Relaxed structures: AuSn with Pd on 3 of 10 Au sites and Pb on 2 of 10 Sn sites

The cell and atoms relaxed within their starting symmetry. The learned potential PET-MAD chose the sites of any additives.

The crystal (Au7Pb2Pd3Sn8), relaxed in r2SCAN:
{"group": "P-1", "cell": {"a": 7.094, "b": 7.427, "c": 9.298, "alpha": 66.72, "beta": 86.14, "gamma": 89.96}, "sites": [["Au", "1d", 0.5, 0, 0], ["Au", "2i", 0.1094, 0.7899, 0.3918], ["Au", "2i", 0.3149, 0.4091, 0.1838], ["Au", "2i", 0.3934, 0.6852, 0.6046], ["Pb", "2i", 0.2463, 0.0876, 0.5054], ["Pd", "1c", 0, 0.5, 0], ["Pd", "2i", 0.1897, 0.1058, 0.8114], ["Sn", "2i", 0.0415, 0.4801, 0.7106], ["Sn", "2i", 0.1419, 0.1216, 0.0992], ["Sn", "2i", 0.3302, 0.731, 0.8934], ["Sn", "2i", 0.4661, 0.6911, 0.2948]]}
